Relaxed surfaces of KFeSO (Cmcm)

Miller indices refer to the conventional cell with roughly a = 3.8 Å, b = 13.2 Å, c = 6.0 Å. A slab's termination, or an adsorbate's site, needn't be the most stable one. Unless it was free, the lattice is the bulk crystal's, which may come from another functional.

A (010) slab (8 Fe, 8 K, 8 O and 8 S atoms), relaxed in r2SCAN with the first 12 atoms held:
32
Lattice="6.0749 0 0 0 7.4809 0 0 0 26.9843" pbc="T T F"
Fe 1.519 1.873 11.152
Fe 1.519 5.613 11.152
K 4.556 0 11.843
K 4.556 3.741 11.843
S 1.519 0.001 12.45
S 1.519 3.742 12.45
S 4.556 1.871 14.534
S 4.556 5.611 14.534
K 1.519 1.872 15.141
K 1.519 5.612 15.141
Fe 4.556 -0.001 15.833
Fe 4.556 3.74 15.833
S 4.556 0.002 7.768
S 4.556 3.742 7.768
K 1.519 0.002 8.476
K 1.519 3.743 8.476
Fe 4.556 1.872 9.058
Fe 4.556 5.613 9.058
O 0.012 1.872 10.095
O 3.025 1.872 10.095
O 0.012 5.612 10.095
O 3.025 5.612 10.095
O 3.05 0 16.889
O 6.063 0 16.889
O 3.05 3.741 16.889
O 6.063 3.741 16.889
Fe 1.519 0 17.927
Fe 1.519 3.741 17.927
K 4.556 1.87 18.508
K 4.556 5.61 18.508
S 1.519 1.87 19.216
S 1.519 5.611 19.216
